Relaxed structures: Sc4Ir3Ag

One point defect at a time was put into Sc4Ir3Ag: Ag vacancy; Ir vacancy (8-fold site). The perfect cell has 32 atoms. Its lattice was held, and the atoms relaxed.

Sc4Ir3Ag (P4/mmm), relaxed in r2SCAN (VASP):
{"group": "P4/mmm", "cell": {"a": 3.178, "c": 13.858}, "sites": [["Ag", "1d", 0.5, 0.5, 0.5], ["Ir", "1c", 0.5, 0.5, 0], ["Ir", "2h", 0.5, 0.5, 0.2412], ["Sc", "2g", 0, 0, 0.1188], ["Sc", "2g", 0, 0, 0.3573]]}

Sc4Ir3Ag (P4/mmm), relaxed in PBEsol (VASP):
{"group": "P4/mmm", "cell": {"a": 3.15, "c": 13.72}, "sites": [["Ag", "1d", 0.5, 0.5, 0.5], ["Ir", "1c", 0.5, 0.5, 0], ["Ir", "2h", 0.5, 0.5, 0.2414], ["Sc", "2g", 0, 0, 0.1191], ["Sc", "2g", 0, 0, 0.3583]]}

A neutral Ag vacancy in Sc4Ir3Ag (P4/mmm), 32-atom cell, relaxed in r2SCAN (VASP):
{"group": "I4/mmm", "cell": {"a": 6.355, "c": 27.716}, "sites": [["Ag", "2a", 0, 0, 0], ["Ag", "4c", 0, 0.5, 0], ["Ir", "4d", 0, 0.5, 0.25], ["Ir", "4e", 0, 0, 0.128], ["Ir", "4e", 0, 0, 0.2501], ["Ir", "4e", 0, 0, 0.3713], ["Ir", "8g", 0, 0.5, 0.1287], ["Sc", "16m", 0.2484, 0.2484, 0.4293], ["Sc", "16m", 0.2497, 0.2497, 0.1903]]}

A neutral Ag vacancy in Sc4Ir3Ag (P4/mmm), 32-atom cell, relaxed in PBEsol (VASP):
{"group": "I4/mmm", "cell": {"a": 6.3, "c": 27.441}, "sites": [["Ag", "2a", 0, 0, 0], ["Ag", "4c", 0, 0.5, 0], ["Ir", "4d", 0, 0.5, 0.25], ["Ir", "4e", 0, 0, 0.1276], ["Ir", "4e", 0, 0, 0.2501], ["Ir", "4e", 0, 0, 0.3712], ["Ir", "8g", 0, 0.5, 0.1285], ["Sc", "16m", 0.2479, 0.2479, 0.4299], ["Sc", "16m", 0.2496, 0.2496, 0.1901]]}

A neutral Ir vacancy (8-fold site) in Sc4Ir3Ag (P4/mmm), 32-atom cell, relaxed in r2SCAN (VASP):
{"group": "I4/mmm", "cell": {"a": 6.355, "c": 27.716}, "sites": [["Ag", "4d", 0, 0.5, 0.25], ["Ag", "4e", 0, 0, 0.2537], ["Ir", "2a", 0, 0, 0], ["Ir", "4c", 0, 0.5, 0], ["Ir", "4e", 0, 0, 0.1183], ["Ir", "4e", 0, 0, 0.3784], ["Ir", "8g", 0, 0.5, 0.1198], ["Sc", "16m", 0.247, 0.247, 0.4412], ["Sc", "16m", 0.2473, 0.2473, 0.1782]]}

A neutral Ir vacancy (8-fold site) in Sc4Ir3Ag (P4/mmm), 32-atom cell, relaxed in PBEsol (VASP):
{"group": "I4/mmm", "cell": {"a": 6.3, "c": 27.441}, "sites": [["Ag", "4d", 0, 0.5, 0.25], ["Ag", "4e", 0, 0, 0.2463], ["Ir", "2b", 0, 0, 0.5], ["Ir", "4c", 0, 0.5, 0], ["Ir", "4e", 0, 0, 0.122], ["Ir", "4e", 0, 0, 0.3819], ["Ir", "8g", 0, 0.5, 0.1198], ["Sc", "16m", 0.2466, 0.2466, 0.0589], ["Sc", "16m", 0.247, 0.247, 0.3214]]}
